Relaxed point defects in Ba3Sr4O7 (Immm)

Each is one defect in a periodic cell, named by the atoms that it adds and removes. Nearby atoms may have rearranged, and its site needn't be the most stable one. Unless it was free, the lattice is the bulk crystal's, which may come from another functional.

One O vacancy (Ba18O41Sr24, charge +2), relaxed in r2SCAN:
83
Lattice="-11.2887 0 0 -3.7629 -10.6728 0 -1.8815 -2.6682 13.2331" pbc="T T T"
Ba -7.519 -10.668 0.029
O -11.345 -8.021 0.033
O -3.716 -8.019 0.031
O -11.239 -2.649 0.049
O -7.582 -2.646 0.048
O -9.471 -10.673 1.949
Sr -9.429 -8.008 1.894
Sr -5.618 -8.012 1.889
Sr -13.168 -7.739 1.875
Sr -9.406 -2.934 1.884
Sr -5.67 -2.668 1.897
Sr -1.857 -2.669 1.895
O -5.576 -10.672 1.953
O -9.419 -5.361 1.95
O -13.157 -5.314 1.951
O -5.642 -5.336 1.952
O -3.696 -8.045 3.65
O -11.357 -8.03 3.654
O -7.53 -8.001 3.711
O -3.76 -2.667 3.731
O -11.226 -2.642 3.668
O -7.6 -2.626 3.671
Ba -7.525 -10.67 3.819
Ba -7.502 -5.352 3.861
Ba -11.287 -5.338 3.898
Ba -3.783 -5.319 3.861
Ba -15.13 -10.678 3.971
Ba -11.204 -10.665 3.966
Sr -13.172 -8.005 5.665
Sr -9.386 -7.977 5.688
Sr -5.654 -7.98 5.689
Sr -9.4 -2.67 5.67
Sr -5.629 -2.693 5.702
Sr -1.897 -2.696 5.691
O -13.166 -10.677 5.848
O -9.442 -10.68 5.823
O -5.608 -10.672 5.823
O -13.172 -5.315 5.889
O -9.402 -5.347 5.889
O -5.642 -5.336 5.891
O -11.282 -8.008 7.324
O -7.521 -8.03 7.326
O -3.766 -8.01 7.327
O -11.291 -2.657 7.341
O -7.507 -2.663 7.363
O -3.772 -2.645 7.357
Sr -7.524 -10.67 7.539
Sr -15.04 -10.667 7.576
Sr -11.293 -10.667 7.581
Sr -3.759 -5.353 7.56
Sr -11.288 -5.343 7.559
Sr -7.523 -5.325 7.56
Ba -13.164 -7.997 9.361
Ba -9.408 -7.991 9.368
Ba -5.638 -8.004 9.37
Ba -9.416 -2.67 9.35
Ba -5.638 -2.666 9.4
Ba -1.868 -2.672 9.355
O -13.164 -10.674 9.5
O -9.4 -10.676 9.501
O -5.66 -10.675 9.489
O -13.179 -5.332 9.532
O -9.395 -5.328 9.53
O -5.646 -5.324 9.538
Sr -15.053 -10.675 11.337
Sr -11.272 -10.651 11.313
Sr -7.529 -10.653 11.31
O -11.282 -8.023 11.284
O -7.523 -8.009 11.277
O -3.763 -7.991 11.283
Sr -7.516 -5.36 11.32
Sr -3.774 -5.362 11.32
Sr -11.278 -5.337 11.336
O -11.287 -2.657 11.326
O -7.566 -2.666 11.343
O -3.714 -2.662 11.348
Ba -9.337 -2.665 13.137
Ba -1.944 -2.667 13.142
O -9.416 -10.676 13.204
Ba -13.168 -8.003 13.173
Ba -9.38 -8.029 13.213
Ba -5.664 -7.972 13.212
O -5.651 -5.323 13.229

One O vacancy (Ba18O41Sr24), relaxed in r2SCAN:
83
Lattice="-11.2887 0 0 -3.7629 -10.6728 0 -1.8815 -2.6682 13.2331" pbc="T T T"
O -11.296 -8.003 0.01
O -7.514 -8.004 0.006
O -3.775 -8.002 0.009
Ba -7.52 -5.324 0.009
Ba -3.767 -5.326 0.006
O -11.285 -2.667 0.002
O -7.535 -2.668 0.002
O -3.765 -2.667 0
Ba -3.76 -0.009 0.008
Ba -0.005 -0.01 0.001
O -5.641 -10.677 1.947
Sr -13.168 -8.004 1.913
Sr -9.407 -8.005 1.912
Sr -5.647 -8.005 1.913
Sr -9.409 -2.674 1.892
Sr -5.642 -2.667 1.898
Sr -1.882 -2.679 1.902
O -13.174 -10.673 1.953
O -9.412 -10.668 1.953
O -13.17 -5.342 1.956
O -9.406 -5.339 1.957
O -5.646 -5.335 1.957
O -11.286 -8.003 3.702
O -7.534 -7.999 3.708
O -3.761 -8.008 3.7
O -11.293 -2.67 3.698
O -7.525 -2.666 3.697
O -3.765 -2.674 3.705
Ba -15.055 -10.675 3.832
Ba -11.291 -10.673 3.831
Ba -7.521 -10.673 3.841
Ba -11.289 -5.333 3.85
Ba -7.526 -5.328 3.853
Ba -3.764 -5.344 3.851
Sr -13.171 -8.006 5.686
Sr -9.402 -7.992 5.682
Sr -5.651 -7.996 5.675
Sr -9.405 -2.669 5.683
Sr -5.642 -2.678 5.678
Sr -1.888 -2.685 5.673
O -13.171 -10.674 5.874
O -9.378 -10.682 5.864
O -5.676 -10.673 5.872
O -13.172 -5.335 5.892
O -9.408 -5.345 5.891
O -5.643 -5.34 5.888
O -11.287 -8.001 7.331
O -7.524 -7.996 7.336
O -3.766 -8 7.326
O -11.292 -2.677 7.327
O -7.525 -2.677 7.326
O -3.763 -2.68 7.333
Sr -15.098 -10.677 7.465
Sr -11.239 -10.668 7.463
Sr -11.288 -5.336 7.544
Sr -7.528 -10.673 7.565
Sr -7.519 -5.348 7.56
Sr -3.77 -5.326 7.562
Ba -13.163 -7.958 9.385
Ba -9.408 -8.022 9.386
Ba -5.627 -8.024 9.387
Ba -9.415 -2.713 9.385
Ba -5.659 -2.648 9.384
Ba -1.879 -2.649 9.385
O -9.351 -10.667 9.533
O -5.707 -10.677 9.529
O -13.178 -5.325 9.529
O -9.399 -5.345 9.527
O -5.647 -5.336 9.518
Sr -7.524 -10.675 11.326
O -11.282 -7.991 11.294
O -7.525 -7.989 11.294
O -3.765 -7.983 11.301
Sr -7.519 -5.349 11.33
Sr -3.769 -5.33 11.326
O -11.295 -2.674 11.293
O -7.522 -2.678 11.297
O -3.767 -2.678 11.293
Sr -15.131 -10.683 11.433
Sr -11.212 -10.671 11.435
Sr -11.289 -5.34 11.353
Ba -13.167 -13.336 13.222
Ba -13.17 -8.009 13.226

One O vacancy (Ba18O41Sr24, charge +1, atomic moments summing to 0.3 μB), relaxed in r2SCAN:
83
Lattice="-11.2887 0 0 -3.7629 -10.6728 0 -1.8815 -2.6682 13.2331" pbc="T T T"
Ba -7.515 -10.673 0.011
O -11.316 -8.01 0.01
O -3.749 -8.007 0.008
O -11.27 -2.661 0.018
O -7.55 -2.664 0.021
O -9.431 -10.667 1.947
Sr -9.413 -8.003 1.899
Sr -5.621 -8.003 1.892
Sr -13.165 -7.824 1.885
O -9.405 -5.339 1.948
Sr -9.402 -2.843 1.892
Sr -5.648 -2.665 1.896
Sr -1.86 -2.666 1.893
O -5.607 -10.666 1.952
O -13.157 -5.328 1.952
O -5.638 -5.329 1.95
O -11.318 -8.014 3.685
O -7.526 -8.005 3.707
O -3.737 -8.018 3.687
O -11.266 -2.66 3.695
O -7.554 -2.656 3.693
O -3.757 -2.668 3.718
Ba -7.52 -10.674 3.836
Ba -15.094 -10.676 3.914
Ba -11.225 -10.671 3.915
Ba -7.505 -5.351 3.861
Ba -11.277 -5.338 3.881
Ba -3.769 -5.324 3.859
Sr -13.165 -8.005 5.673
Sr -9.388 -7.985 5.682
Sr -5.641 -7.988 5.687
Sr -9.393 -2.663 5.67
Sr -5.631 -2.678 5.69
Sr -1.884 -2.681 5.689
O -13.163 -10.671 5.867
O -9.422 -10.673 5.859
O -5.617 -10.667 5.855
O -13.164 -5.32 5.887
O -9.399 -5.342 5.893
O -5.637 -5.333 5.892
O -11.277 -8.004 7.331
O -7.519 -8.015 7.333
O -3.758 -8.003 7.335
O -11.28 -2.661 7.338
O -3.764 -2.654 7.349
O -7.51 -2.665 7.351
Sr -7.515 -10.671 7.541
Sr -15.04 -10.671 7.564
Sr -11.285 -10.668 7.566
Sr -11.285 -5.339 7.558
Sr -7.516 -5.328 7.556
Sr -3.751 -5.346 7.554
Ba -13.158 -7.999 9.368
Ba -9.401 -7.996 9.375
Ba -5.634 -8.005 9.373
Ba -9.403 -2.667 9.363
Ba -5.634 -2.666 9.392
Ba -1.867 -2.669 9.363
O -13.166 -10.671 9.509
O -9.403 -10.672 9.507
O -5.651 -10.673 9.504
O -13.172 -5.333 9.526
O -9.398 -5.33 9.523
O -5.64 -5.33 9.528
Sr -15.046 -10.675 11.336
Sr -11.272 -10.658 11.32
Sr -7.522 -10.659 11.319
O -11.28 -8.01 11.283
O -7.517 -8.002 11.277
O -3.756 -7.991 11.281
Sr -11.275 -5.335 11.333
Sr -7.515 -5.345 11.323
Sr -3.762 -5.349 11.327
O -11.282 -2.658 11.304
O -7.538 -2.662 11.308
O -3.731 -2.659 11.309
O -9.418 -10.678 13.215
Ba -13.162 -8.004 13.196
Ba -9.381 -8.024 13.217
Ba -5.649 -7.985 13.219
O -5.649 -5.331 13.227
Ba -9.354 -2.668 13.174
Ba -1.917 -2.668 13.178

One interstitial Sr atom (Ba18O42Sr25, charge +2), relaxed in r2SCAN:
85
Lattice="-11.2887 0 0 -3.7629 -10.6728 0 -1.8815 -2.6682 13.2331" pbc="T T T"
O -3.773 -8.026 0.04
O -3.767 -2.737 0.005
O -11.254 -2.62 0.026
O -7.577 -2.626 0.015
O -13.173 -10.73 1.945
O -9.458 -10.635 1.945
O -5.592 -10.644 1.944
Sr -13.197 -7.952 1.89
Sr -9.413 -7.975 1.89
Sr -5.627 -7.991 1.881
O -9.406 -5.341 1.949
Sr -3.767 -4.067 1.931
Sr -9.41 -2.649 1.891
Sr -6.056 -2.344 1.863
Sr -1.481 -2.339 1.881
O -13.197 -5.399 1.954
O -5.627 -5.396 1.953
O -11.311 -7.967 3.713
O -7.526 -8.017 3.728
O -3.775 -8.036 3.687
O -11.247 -2.627 3.712
O -7.571 -2.627 3.705
Ba -7.535 -10.685 3.825
Ba -7.52 -5.333 3.839
O -3.75 -2.729 3.817
Ba -14.999 -10.607 3.904
Ba -11.33 -10.586 3.898
Ba -11.296 -5.319 3.852
Ba -3.766 -5.651 4.4
Sr -5.736 -8.116 5.677
Sr -9.406 -7.99 5.661
Sr -9.403 -2.667 5.669
Sr -5.649 -2.675 5.684
Sr -1.884 -2.664 5.697
Sr -13.09 -8.058 5.754
O -9.395 -10.708 5.855
O -5.667 -10.681 5.898
O -13.161 -10.648 5.923
O -9.407 -5.333 5.873
O -13.122 -5.333 5.981
O -5.699 -5.345 5.97
O -11.259 -8.029 7.329
O -7.551 -8.044 7.329
O -3.772 -7.947 7.268
O -7.529 -2.684 7.332
O -3.77 -2.695 7.359
O -11.279 -2.645 7.351
Sr -7.569 -10.721 7.545
Sr -15.039 -10.706 7.552
Sr -11.262 -10.712 7.565
Sr -11.256 -5.322 7.57
Sr -7.562 -5.342 7.555
Sr -3.755 -5.32 7.723
Ba -5.648 -8.013 9.208
Ba -13.128 -7.995 9.362
Ba -9.432 -8.014 9.355
Ba -9.375 -2.688 9.358
Ba -5.678 -2.711 9.378
Ba -1.88 -2.656 9.364
O -13.156 -10.679 9.499
O -9.42 -10.71 9.511
O -9.411 -5.344 9.535
O -5.64 -10.642 9.587
O -5.621 -5.376 9.579
O -13.189 -5.32 9.556
Sr -14.961 -10.713 11.227
O -7.592 -8.012 11.193
O -3.691 -8.016 11.179
O -11.27 -2.637 11.231
Sr -7.613 -10.768 11.26
Sr -11.283 -10.659 11.343
O -11.292 -8.003 11.304
Sr -11.283 -5.337 11.334
Sr -7.541 -5.347 11.321
Sr -3.752 -5.339 11.349
O -7.52 -2.703 11.316
O -3.787 -2.685 11.287
Ba -5.642 -8.281 12.686
Ba -16.874 -13.258 13.147
Ba -13.22 -13.236 13.172
O -9.417 -10.682 13.202
O -13.179 -10.628 13.208
Ba -13.175 -7.985 13.229
Ba -9.397 -8.006 13.226
Ba -5.649 -2.667 13.229

One interstitial Sr atom (Ba18O42Sr25), relaxed in r2SCAN:
85
Lattice="-11.2887 0 0 -3.7629 -10.6728 0 -1.8815 -2.6682 13.2331" pbc="T T T"
O -11.303 -8.092 0.006
O -3.772 -8.13 0.002
O -7.516 -8.048 0
O -11.029 -2.736 0.001
O -7.524 -2.706 0
Ba -7.501 -0.064 0.008
Ba -3.739 -0.073 0.005
Ba -0.04 -0.095 0.02
O -13.178 -10.661 1.947
Sr -13.171 -8.126 1.873
Sr -9.371 -8.1 1.931
Sr -5.682 -8.094 1.945
O -13.171 -5.021 1.874
Sr -9.379 -2.693 1.899
Sr -5.669 -2.693 1.895
O -9.386 -10.693 1.973
O -9.385 -5.379 1.953
O -5.668 -5.374 1.958
O -5.65 -10.659 2.085
Sr -1.866 -2.427 2.491
O -11.309 -8.015 3.682
O -7.545 -8.018 3.72
O -3.727 -7.971 3.678
O -7.525 -2.68 3.717
Ba -11.285 -5.344 3.82
Ba -3.75 -5.334 3.785
Ba -11.289 -10.703 3.873
Ba -14.982 -10.589 3.942
Ba -7.532 -5.353 3.852
O -11.233 -2.62 3.854
O -3.789 -2.633 3.87
Ba -7.591 -10.623 3.958
Sr -13.144 -7.985 5.669
Sr -9.425 -7.965 5.684
Sr -5.651 -7.996 5.679
Sr -9.403 -2.674 5.682
Sr -5.655 -2.671 5.667
O -13.152 -5.335 5.832
O -5.642 -5.34 5.82
Sr -1.876 -2.672 5.81
O -5.64 -10.69 5.917
O -13.154 -10.631 5.924
O -9.423 -10.647 5.94
O -9.426 -5.34 5.855
O -11.304 -7.982 7.348
O -7.515 -8.004 7.33
O -3.76 -8.004 7.318
O -7.543 -2.655 7.339
Sr -3.764 -5.359 7.398
O -3.769 -2.691 7.393
O -11.257 -2.646 7.372
Sr -11.283 -5.342 7.548
Sr -7.53 -5.337 7.527
Sr -15.031 -10.648 7.583
Sr -11.303 -10.636 7.559
Sr -7.527 -10.645 7.578
O -5.69 -5.305 9.349
Ba -5.716 -2.616 9.295
Ba -13.176 -8.004 9.391
Ba -9.41 -8.013 9.361
Ba -5.638 -7.998 9.379
O -13.113 -5.289 9.372
Ba -9.406 -2.695 9.381
Ba -1.81 -2.582 9.35
O -9.418 -10.675 9.525
O -9.415 -5.349 9.498
O -13.195 -10.671 9.561
O -5.607 -10.633 9.562
Sr -3.765 -5.093 10.713
O -11.27 -8.04 11.248
O -7.546 -8.033 11.238
O -3.767 -2.653 11.181
Sr -11.254 -10.767 11.31
Sr -7.574 -10.762 11.297
O -3.77 -7.678 11.317
Sr -11.256 -5.363 11.336
Sr -7.555 -5.361 11.324
O -11.298 -2.653 11.322
O -7.505 -2.686 11.288
Sr -15.04 -10.784 11.371
Ba -12.885 -8.255 13.224
Ba -5.934 -8.3 13.213
Ba -9.405 -8.039 13.22
Sr -3.786 -6.307 13.217
O -5.928 -5.386 13.227

One interstitial Sr atom (Ba18O42Sr25, charge +1, atomic moments summing to 0.4 μB), relaxed in r2SCAN:
85
Lattice="-11.2887 0 0 -3.7629 -10.6728 0 -1.8815 -2.6682 13.2331" pbc="T T T"
O -11.314 -8.092 0.006
O -3.751 -8.118 0.007
O -7.517 -8.041 0
O -11.027 -2.717 0.005
Ba -7.503 -0.071 0.009
Ba -3.745 -0.059 0.006
Ba -0.034 -0.085 0.019
O -13.169 -5.004 1.842
Sr -13.161 -8.141 1.881
Sr -9.373 -8.101 1.937
O -9.391 -5.377 1.948
O -5.66 -5.376 1.946
Sr -9.374 -2.691 1.904
Sr -5.671 -2.693 1.901
O -13.18 -10.662 1.956
O -9.387 -10.687 1.972
Sr -5.687 -8.1 1.952
O -5.649 -10.676 2.067
Sr -1.87 -2.425 2.52
O -11.307 -8.013 3.687
O -7.539 -8.017 3.72
O -3.731 -7.974 3.672
O -7.521 -2.677 3.721
Ba -11.289 -5.348 3.817
Ba -7.53 -5.348 3.845
Ba -3.749 -5.338 3.773
Ba -11.285 -10.704 3.871
O -11.236 -2.627 3.864
O -3.791 -2.638 3.882
Ba -14.986 -10.591 3.952
Ba -7.596 -10.622 3.958
Sr -13.145 -7.99 5.677
Sr -9.427 -7.977 5.694
Sr -5.65 -8.002 5.679
Sr -9.409 -2.682 5.691
Sr -5.655 -2.683 5.673
O -9.428 -5.35 5.843
O -13.153 -5.334 5.817
O -5.639 -5.349 5.807
Sr -1.873 -2.675 5.826
O -9.423 -10.651 5.938
O -5.644 -10.697 5.918
O -13.152 -10.631 5.917
O -7.511 -8.004 7.335
O -3.762 -7.995 7.327
O -7.544 -2.653 7.339
O -11.306 -7.981 7.357
Sr -3.762 -5.353 7.38
O -3.769 -2.692 7.403
O -11.258 -2.639 7.386
Sr -11.285 -5.338 7.54
Sr -7.531 -5.338 7.518
Sr -15.024 -10.642 7.574
Sr -11.305 -10.637 7.554
Sr -7.533 -10.644 7.577
O -5.693 -5.313 9.332
Ba -5.72 -2.617 9.291
Ba -13.175 -8.013 9.394
Ba -9.41 -8.016 9.365
Ba -5.64 -8.005 9.386
O -13.118 -5.302 9.357
Ba -9.399 -2.7 9.381
Ba -1.812 -2.589 9.354
O -9.411 -10.679 9.529
O -9.412 -5.352 9.498
O -13.198 -10.672 9.563
O -5.61 -10.639 9.563
Sr -3.771 -5.087 10.68
O -7.542 -8.034 11.248
O -3.769 -2.671 11.202
Sr -11.256 -10.765 11.305
Sr -7.572 -10.765 11.29
O -11.275 -8.033 11.254
O -3.77 -7.655 11.339
Sr -11.259 -5.359 11.331
Sr -7.551 -5.357 11.318
O -11.296 -2.652 11.316
O -7.505 -2.676 11.292
Sr -15.037 -10.8 11.368
Ba -12.893 -8.266 13.227
Ba -5.922 -8.299 13.209
Ba -9.407 -8.033 13.224
Sr -3.782 -6.263 13.214
O -9.407 -5.381 13.229
O -5.925 -5.364 13.228

One interstitial O atom (Ba18O43Sr24, charge -2), relaxed in r2SCAN:
85
Lattice="-11.2887 0 0 -3.7629 -10.6728 0 -1.8815 -2.6682 13.2331" pbc="T T T"
Ba -7.531 -5.332 -0.001
O -1.885 -3.515 0.003
O -7.521 -2.703 0.004
O -10.634 -2.518 0.001
O -4.419 -2.504 0.002
Ba -11.287 -0.074 0
Ba -3.763 -0.061 0.001
Ba -7.527 -0.047 0.003
Sr -13.17 -8.014 1.861
Sr -9.427 -7.99 1.865
Sr -5.628 -7.989 1.87
Sr -9.329 -2.671 1.917
Sr -5.724 -2.673 1.915
O -13.149 -10.651 1.99
O -5.642 -10.677 1.966
O -9.428 -10.59 1.98
O -9.385 -5.354 1.974
O -5.666 -5.364 1.969
Sr -1.883 -2.612 2.043
O -13.171 -5.6 2.131
O -7.512 -8.013 3.722
O -3.814 -8.038 3.747
Ba -7.541 -10.66 3.84
O -11.248 -8.027 3.767
Ba -11.273 -5.359 3.837
Ba -3.78 -5.36 3.833
O -11.273 -2.681 3.789
O -7.522 -2.674 3.839
O -3.786 -2.675 3.779
Ba -15.037 -10.675 3.851
Ba -11.287 -10.665 3.859
Ba -7.525 -5.36 3.854
Sr -13.167 -7.994 5.664
Sr -9.409 -8.011 5.667
Sr -5.642 -8.017 5.668
Sr -9.403 -2.679 5.685
Sr -5.647 -2.678 5.685
Sr -1.881 -2.676 5.703
O -13.178 -10.672 5.893
O -9.396 -10.695 5.889
O -5.643 -10.693 5.884
O -9.397 -5.356 5.896
O -5.647 -5.37 5.899
O -13.175 -5.345 5.887
O -11.284 -8.033 7.313
O -7.531 -8.048 7.32
O -3.759 -8.019 7.326
O -11.294 -2.667 7.354
O -7.518 -2.674 7.358
O -3.762 -2.694 7.366
Sr -11.285 -5.352 7.546
Sr -3.764 -5.354 7.535
Sr -15.049 -10.662 7.56
Sr -11.291 -10.679 7.552
Sr -7.521 -10.687 7.561
Sr -7.524 -5.353 7.559
O -13.127 -10.694 9.445
Ba -13.154 -8.025 9.388
Ba -9.406 -8.025 9.369
Ba -5.661 -8.024 9.386
O -9.405 -5.341 9.402
Ba -9.404 -2.66 9.377
Ba -5.661 -2.652 9.397
Ba -1.865 -2.669 9.395
O -9.396 -10.676 9.498
O -5.692 -10.702 9.473
O -13.152 -5.349 9.451
O -5.667 -5.341 9.468
O -3.764 -8.263 11.092
O -11.263 -8.023 11.25
Sr -3.761 -5.285 11.195
O -11.263 -2.641 11.249
O -7.55 -8.037 11.254
Sr -11.211 -5.341 11.317
Sr -7.605 -5.345 11.32
O -3.762 -2.671 11.27
O -7.548 -2.583 11.26
Sr -15.052 -10.68 11.369
Sr -11.312 -10.659 11.363
Sr -7.505 -10.661 11.36
O -13.164 -10.686 13.229
O -9.416 -10.682 13.226
O -5.638 -10.686 13.228
Ba -5.584 -7.853 13.229
Ba -13.23 -7.848 13.229

One interstitial O atom (Ba18O43Sr24), loosely relaxed in r2SCAN:
85
Lattice="-11.2887 0 0 -3.7629 -10.6728 0 -1.8815 -2.6682 13.2331" pbc="T T T"
Ba -15.038 -10.658 0.012
Ba -11.316 -10.665 0.015
Ba -7.534 -10.662 0.013
O -13.187 -9.94 1.935
Sr -9.429 -8.006 1.896
Sr -5.634 -7.995 1.895
Sr -13.192 -7.686 1.9
Sr -9.404 -2.967 1.899
Sr -5.67 -2.658 1.9
Sr -1.876 -2.648 1.905
O -9.407 -0.712 1.939
O -9.437 -10.686 1.954
O -5.632 -10.641 1.951
O -9.425 -5.448 1.958
O -5.653 -5.329 1.952
O -13.172 -5.207 1.953
O -11.278 -7.966 3.748
O -7.533 -8.017 3.698
O -3.798 -7.932 3.737
O -7.519 -2.72 3.746
O -3.784 -2.635 3.709
Ba -15.041 -10.659 3.83
Ba -11.32 -10.667 3.832
Ba -7.531 -10.663 3.846
O -11.319 -2.686 3.752
Ba -7.509 -5.382 3.88
Ba -11.302 -5.327 3.913
Ba -3.793 -5.268 3.879
Sr -13.18 -7.991 5.674
Sr -9.423 -8.003 5.678
Sr -5.638 -8.004 5.68
Sr -9.407 -2.657 5.685
Sr -5.669 -2.646 5.687
Sr -1.879 -2.645 5.68
O -13.182 -10.659 5.875
O -9.444 -10.657 5.853
O -5.626 -10.661 5.856
O -13.185 -5.326 5.901
O -9.412 -5.311 5.897
O -5.653 -5.322 5.903
O -11.298 -7.991 7.348
O -7.534 -7.997 7.341
O -3.768 -7.998 7.349
O -11.297 -2.655 7.355
O -7.53 -2.646 7.367
O -3.774 -2.643 7.353
Sr -7.533 -10.66 7.538
Sr -15.054 -10.665 7.556
Sr -11.298 -10.662 7.552
Sr -11.292 -5.327 7.568
Sr -7.532 -5.325 7.565
Sr -3.772 -5.322 7.565
Ba -13.174 -7.99 9.378
Ba -9.412 -7.997 9.382
Ba -5.649 -7.994 9.381
Ba -9.412 -2.651 9.387
Ba -5.649 -2.658 9.404
Ba -1.883 -2.656 9.39
O -13.189 -10.657 9.508
O -9.422 -10.666 9.498
O -5.673 -10.665 9.495
O -13.19 -5.323 9.515
O -9.429 -5.322 9.519
O -5.663 -5.324 9.518
Sr -15.063 -10.663 11.337
Sr -11.301 -10.673 11.342
Sr -7.519 -10.668 11.337
O -11.292 -7.985 11.285
O -7.535 -8 11.276
O -3.776 -8.013 11.286
Sr -11.294 -5.329 11.348
Sr -7.544 -5.315 11.346
Sr -3.763 -5.316 11.34
O -11.296 -2.659 11.293
O -7.557 -2.658 11.314
O -3.748 -2.657 11.314
O -9.424 -10.681 13.208
O -13.173 -10.638 13.183
O -5.678 -10.61 13.207
Ba -13.175 -7.993 13.186
Ba -9.392 -8.043 13.216
Ba -5.675 -7.944 13.213
O -9.409 -5.377 13.206
O -13.21 -5.348 13.2
O -5.67 -5.31 13.216

One interstitial O atom (Ba18O43Sr24, charge +2), loosely relaxed in r2SCAN:
85
Lattice="-11.2887 0 0 -3.7629 -10.6728 0 -1.8815 -2.6682 13.2331" pbc="T T T"
O -11.257 -8.008 0.004
O -3.794 -8.016 0.004
Ba -3.757 -5.355 0.008
Ba -11.286 -5.337 0.012
Ba -7.532 -5.318 0.006
O -11.317 -2.667 0.005
O -13.15 -10.669 1.24
O -9.392 -10.654 1.937
O -5.659 -10.692 1.941
Sr -13.167 -8.077 1.917
Sr -9.413 -7.998 1.9
Sr -5.642 -7.999 1.906
O -13.173 -5.406 1.94
O -9.402 -5.268 1.941
O -5.645 -5.338 1.942
Sr -5.644 -2.672 1.899
Sr -1.877 -2.674 1.901
Sr -9.413 -2.596 1.906
O -13.187 -10.682 2.666
O -11.262 -8.015 3.704
O -7.532 -8.01 3.724
O -3.796 -8.02 3.712
O -11.321 -2.666 3.704
O -7.499 -2.657 3.701
O -3.76 -2.666 3.717
Ba -3.755 -5.357 3.839
Ba -11.288 -5.342 3.837
Ba -7.533 -5.319 3.839
Ba -7.528 -10.674 3.853
Ba -15.267 -10.674 4.031
Ba -11.08 -10.673 4.012
Sr -9.413 -2.626 5.649
Sr -13.168 -8.047 5.668
Sr -9.389 -7.956 5.706
Sr -5.67 -7.962 5.71
Sr -5.624 -2.716 5.689
Sr -1.9 -2.724 5.692
O -13.174 -10.671 5.896
O -13.172 -5.334 5.879
O -9.406 -5.349 5.879
O -5.644 -5.339 5.885
O -9.357 -10.676 5.97
O -5.698 -10.661 5.983
O -11.294 -8.006 7.346
O -3.758 -8.016 7.345
O -11.288 -2.662 7.327
O -7.536 -2.658 7.319
O -3.756 -2.711 7.348
O -7.53 -7.967 7.374
Sr -11.291 -5.342 7.534
Sr -7.529 -5.323 7.549
Sr -15.043 -10.663 7.601
Sr -11.294 -10.665 7.59
Sr -7.532 -10.667 7.599
Sr -3.759 -5.36 7.553
Ba -9.419 -2.671 9.328
Ba -5.644 -2.67 9.334
Ba -1.866 -2.673 9.342
Ba -13.17 -7.999 9.389
Ba -9.416 -7.978 9.38
Ba -5.638 -8.026 9.382
O -13.166 -10.673 9.539
O -9.419 -10.652 9.53
O -5.641 -5.357 9.509
O -13.161 -5.336 9.535
O -9.408 -5.321 9.533
O -5.629 -10.685 9.563
O -7.462 -2.688 11.191
O -3.819 -2.655 11.2
Sr -11.266 -10.627 11.314
Sr -7.55 -10.631 11.315
O -11.289 -8.016 11.294
O -7.525 -8.005 11.285
O -3.763 -7.985 11.295
Sr -7.501 -5.376 11.298
Sr -3.784 -5.376 11.299
O -11.283 -2.669 11.294
Sr -15.049 -10.704 11.364
Sr -11.286 -5.304 11.353
Ba -9.207 -2.667 13.062
Ba -2.071 -2.674 13.082
O -9.411 -10.675 13.226
O -9.37 -5.328 13.23
O -5.638 -5.335 13.218
Ba -5.644 -2.669 13.229

One interstitial O atom (Ba18O43Sr24, charge -1, atomic moments summing to 0.9 μB), relaxed in r2SCAN:
85
Lattice="-11.2887 0 0 -3.7629 -10.6728 0 -1.8815 -2.6682 13.2331" pbc="T T T"
O -1.885 -2.976 -0.001
O -10.725 -2.66 0
O -7.521 -2.68 0
O -4.32 -2.666 0.001
Ba -3.712 -0.14 0.003
Ba -0.054 -0.141 0.008
Ba -7.529 -0.016 0.003
Sr -9.416 -8.003 1.845
Sr -13.181 -8.008 1.865
Sr -5.626 -8.012 1.86
O -9.403 -5.374 1.945
O -5.645 -5.386 1.94
Sr -9.333 -2.679 1.93
Sr -5.719 -2.675 1.926
O -13.17 -10.68 1.96
O -9.41 -10.659 1.958
O -5.643 -10.698 2.032
O -13.173 -5.495 2.051
Sr -1.884 -2.603 2.239
O -11.264 -8.03 3.744
O -7.525 -8.007 3.721
O -3.788 -8.021 3.74
Ba -11.293 -10.665 3.849
Ba -11.267 -5.375 3.839
Ba -7.525 -5.366 3.841
Ba -3.786 -5.367 3.828
O -11.248 -2.68 3.808
O -7.52 -2.681 3.8
O -3.812 -2.67 3.806
Ba -15.014 -10.648 3.873
Ba -7.559 -10.636 3.868
Sr -13.16 -7.999 5.666
Sr -9.411 -8.009 5.678
Sr -5.649 -8.019 5.669
Sr -9.402 -2.681 5.688
Sr -5.651 -2.675 5.688
Sr -1.877 -2.671 5.744
O -13.167 -10.668 5.9
O -9.412 -10.701 5.897
O -5.641 -10.707 5.896
O -9.399 -5.368 5.875
O -5.652 -5.378 5.874
O -13.169 -5.345 5.867
O -7.532 -8.053 7.327
O -11.285 -8.025 7.327
O -3.758 -8.016 7.328
O -11.28 -2.67 7.36
O -7.533 -2.68 7.358
O -3.761 -2.706 7.372
Sr -11.278 -5.351 7.544
Sr -7.529 -5.346 7.543
Sr -3.765 -5.349 7.484
Sr -15.041 -10.661 7.567
Sr -11.293 -10.676 7.551
Sr -7.53 -10.681 7.561
Ba -13.147 -8.042 9.383
Ba -9.406 -8.033 9.379
Ba -5.667 -8.035 9.373
O -9.403 -5.351 9.434
O -13.126 -5.35 9.422
O -5.694 -5.342 9.432
Ba -9.408 -2.659 9.393
Ba -5.678 -2.632 9.373
Ba -1.842 -2.642 9.388
O -13.146 -10.695 9.482
O -9.404 -10.673 9.507
O -5.665 -10.686 9.486
Sr -3.764 -5.275 10.992
O -3.767 -8.152 11.162
O -3.761 -2.689 11.215
O -7.526 -8.052 11.275
O -11.282 -8.042 11.274
Sr -11.213 -5.349 11.304
Sr -7.598 -5.345 11.306
O -11.287 -2.671 11.287
O -7.527 -2.651 11.288
Sr -15.062 -10.671 11.366
Sr -11.298 -10.671 11.386
Sr -7.505 -10.677 11.372
O -13.173 -10.653 13.23
O -9.404 -10.728 13.23
O -5.642 -10.704 13.231
Ba -9.406 -8.007 13.229
Ba -13.267 -7.844 13.228
Ba -5.548 -7.847 13.225
